Relaxed structures: P63/mmc WB2(0001) on P-3m1 Sc2C(0001)

4 cells of WB2(0001) on 3 of Sc2C(0001), with [2-1-10] along [1-100]; the film is strained by −4.3% and −4.3% in the plane and +2.7% along its normal. The learned potential PET-MAD placed the film on the substrate, for up to three pairs of terminations. DFT then relaxed up to 6 Å on each side of the interface, with the rest of the substrate held and the rest of the film rigid, and the same atoms of each slab alone.

The interface (32 B, 9 C, 18 Sc and 16 W atoms), relaxed in r2SCAN+rVV10:
75
Lattice="0 5.7543 0 -4.9833 -2.8771 0 0 0 43.2" pbc="T T F"
Sc -4.968 0.951 7.502
Sc -1.646 0.951 7.502
Sc -3.307 3.828 7.502
C -3.309 -0.007 8.666
C -4.97 2.87 8.666
C -1.648 2.87 8.666
Sc -4.968 -0.966 9.935
Sc -3.306 1.912 9.935
Sc -1.645 4.789 9.935
Sc -3.322 -1.918 12.957
Sc -1.661 0.959 12.957
Sc 0 3.836 12.957
C -3.322 0 14.191
C 0 0 14.191
C -1.661 2.877 14.191
Sc -1.661 -0.959 15.426
Sc -3.322 1.918 15.426
Sc 0 1.918 15.426
Sc -3.412 -1.849 18.605
Sc -1.763 1.049 18.604
Sc -0.077 3.928 18.605
C -3.411 0.083 19.787
C -0.094 0.084 19.789
C -1.751 2.964 19.786
Sc -1.751 -0.877 20.992
Sc -0.089 2.002 20.985
Sc -3.408 1.998 21.179
B -4.237 -2.308 23.149
B -1.726 1.992 23.149
B -4.241 0.542 23.153
B -2.564 0.543 23.169
B -2.566 3.443 23.171
B -0.093 4.867 23.168
B -0.08 1.992 23.344
B -1.74 -0.883 23.355
W -3.401 1.994 24.847
W -3.409 -0.886 24.899
W -0.906 0.562 24.897
W -0.905 3.424 24.899
B -2.572 0.554 26.482
B -0.079 1.992 26.5
B -2.572 3.428 26.481
B -0.078 4.867 26.482
B -3.399 -0.885 27.09
B -0.911 0.551 27.09
B -3.402 1.992 27.07
B -0.911 3.433 27.09
W -2.572 0.552 28.703
W -0.08 1.991 28.703
W -2.572 3.43 28.703
W -0.08 4.868 28.703
B -4.231 -2.326 30.38
B -3.401 -0.887 30.381
B -1.74 -0.887 30.38
B -4.231 0.551 30.38
B -0.909 0.551 30.381
B -3.401 1.99 30.381
B -1.74 1.99 30.38
B -0.909 3.428 30.381
W -2.571 0.55 32.052
W -0.079 1.989 32.052
W -2.571 3.427 32.052
W -0.079 4.866 32.052
B -3.4 -0.889 33.631
B -0.909 0.55 33.631
B -3.4 1.988 33.631
B -0.909 3.427 33.631
B -2.57 0.55 34.262
B -0.079 1.989 34.262
B -2.57 3.427 34.262
B -0.079 4.866 34.262
W -3.401 -0.889 35.789
W -0.909 0.55 35.789
W -3.401 1.988 35.789
W -0.909 3.427 35.789

The strained slab of P63/mmc WB2(0001) alone (32 B and 16 W atoms), relaxed in r2SCAN+rVV10:
48
Lattice="0 5.7543 0 -4.9833 -2.8771 0 0 0 25.6" pbc="T T F"
B -4.231 -2.324 6.496
B -1.739 -0.886 6.496
B -4.231 0.553 6.496
B -2.57 0.552 6.522
B -1.739 1.992 6.496
B -0.079 1.991 6.522
B -2.57 3.429 6.522
B -0.079 4.868 6.522
W -3.401 -0.886 8.168
W -0.909 0.552 8.168
W -3.401 1.991 8.168
W -0.909 3.43 8.168
B -2.57 0.553 9.785
B -0.078 1.992 9.785
B -2.57 3.43 9.785
B -0.078 4.869 9.785
B -3.4 -0.885 10.372
B -0.908 0.553 10.372
B -3.4 1.992 10.372
B -0.908 3.431 10.372
W -2.57 0.553 11.991
W -0.078 1.992 11.991
W -2.57 3.431 11.991
W -0.078 4.869 11.991
B -4.229 -2.325 13.669
B -3.399 -0.887 13.67
B -1.738 -0.887 13.669
B -4.229 0.552 13.669
B -0.907 0.552 13.67
B -3.399 1.99 13.67
B -1.738 1.991 13.669
B -0.907 3.429 13.67
W -2.569 0.551 15.341
W -0.077 1.99 15.341
W -2.569 3.428 15.341
W -0.077 4.867 15.341
B -3.398 -0.888 16.919
B -0.906 0.551 16.919
B -3.398 1.989 16.919
B -0.906 3.428 16.919
B -2.568 0.551 17.55
B -0.076 1.99 17.55
B -2.568 3.428 17.55
B -0.076 4.867 17.55
W -3.399 -0.888 19.078
W -0.907 0.551 19.078
W -3.399 1.989 19.078
W -0.907 3.428 19.078

The interface (32 B, 9 C, 18 Sc and 16 W atoms), relaxed in r2SCAN+rVV10:
75
Lattice="0 5.7543 0 -4.9833 -2.8771 0 0 0 43.2" pbc="T T F"
Sc -4.968 0.951 7.273
Sc -1.646 0.951 7.273
Sc -3.307 3.828 7.273
C -3.309 -0.007 8.437
C -4.97 2.87 8.437
C -1.648 2.87 8.437
Sc -4.968 -0.966 9.706
Sc -3.306 1.912 9.706
Sc -1.645 4.789 9.706
Sc -3.322 -1.918 12.727
Sc -1.661 0.959 12.727
Sc 0 3.836 12.727
C -3.322 0 13.962
C 0 0 13.962
C -1.661 2.877 13.962
Sc -1.661 -0.959 15.197
Sc -3.322 1.918 15.197
Sc 0 1.918 15.197
Sc -3.431 0.063 18.226
Sc -0.111 0.064 18.227
Sc -1.769 2.94 18.227
C -1.782 -0.898 19.434
C -0.114 1.992 19.437
C -3.428 1.98 19.458
Sc -3.466 -1.865 20.674
Sc -1.751 1.008 20.684
Sc -0.116 3.938 20.678
W -2.834 -1.209 23.447
W -0.361 0.192 23.398
W -2.896 1.655 23.423
W -0.385 3.029 23.445
B -3.701 0.202 24.99
B -1.218 1.622 24.981
B -3.696 3.09 24.98
B -1.191 4.509 24.985
B -2.86 -1.236 25.58
B -0.373 0.195 25.571
B -2.873 1.641 25.574
B -0.379 3.066 25.581
W -3.7 0.202 27.212
W -1.204 1.63 27.206
W -3.706 3.076 27.208
W -1.2 4.518 27.209
B -4.529 -1.24 28.896
B -2.868 -1.24 28.896
B -2.037 0.198 28.896
B -0.376 0.198 28.896
B -4.529 1.637 28.896
B -2.868 1.637 28.896
B -2.037 3.075 28.896
B -0.376 3.075 28.896
W -3.7 0.198 30.576
W -1.208 1.637 30.576
W -3.7 3.076 30.576
W -1.208 4.514 30.576
B -2.87 -1.242 32.149
B -0.378 0.196 32.149
B -2.87 1.635 32.149
B -0.378 3.073 32.149
B -3.699 0.198 32.783
B -1.207 1.636 32.783
B -3.699 3.075 32.783
B -1.207 4.513 32.783
W -2.867 -1.239 34.402
W -0.375 0.2 34.402
W -2.867 1.638 34.402
W -0.375 3.077 34.402
B -4.53 -1.24 36.043
B -3.7 0.198 36.044
B -2.038 0.198 36.043
B -4.53 1.637 36.043
B -1.208 1.637 36.044
B -3.7 3.075 36.044
B -2.038 3.075 36.043
B -1.208 4.514 36.044

The strained slab of P63/mmc WB2(0001) alone (32 B and 16 W atoms), relaxed in r2SCAN+rVV10:
48
Lattice="0 5.7543 0 -4.9833 -2.8771 0 0 0 25.6" pbc="T T F"
W -2.897 -1.224 6.483
W -0.406 0.215 6.483
W -2.897 1.653 6.484
W -0.406 3.092 6.483
B -3.729 0.213 8.017
B -1.237 1.651 8.017
B -3.729 3.09 8.017
B -1.237 4.529 8.017
B -2.897 -1.224 8.626
B -0.406 0.215 8.626
B -2.897 1.653 8.626
B -0.406 3.092 8.626
W -3.728 0.215 10.254
W -1.236 1.654 10.254
W -3.728 3.092 10.254
W -1.236 4.531 10.254
B -4.558 -1.222 11.93
B -2.897 -1.222 11.93
B -2.066 0.216 11.93
B -0.405 0.216 11.93
B -4.558 1.655 11.93
B -2.897 1.655 11.93
B -2.066 3.093 11.93
B -0.405 3.093 11.93
W -3.728 0.217 13.61
W -1.237 1.655 13.61
W -3.728 3.094 13.61
W -1.237 4.532 13.61
B -2.898 -1.224 15.183
B -0.407 0.214 15.183
B -2.898 1.653 15.183
B -0.407 3.091 15.183
B -3.728 0.216 15.817
B -1.236 1.654 15.817
B -3.728 3.093 15.817
B -1.236 4.531 15.817
W -2.896 -1.221 17.436
W -0.404 0.218 17.436
W -2.896 1.656 17.436
W -0.404 3.095 17.436
B -4.559 -1.222 19.077
B -3.729 0.216 19.078
B -2.067 0.216 19.077
B -4.559 1.655 19.077
B -1.237 1.655 19.078
B -3.729 3.093 19.078
B -2.067 3.093 19.077
B -1.237 4.532 19.078
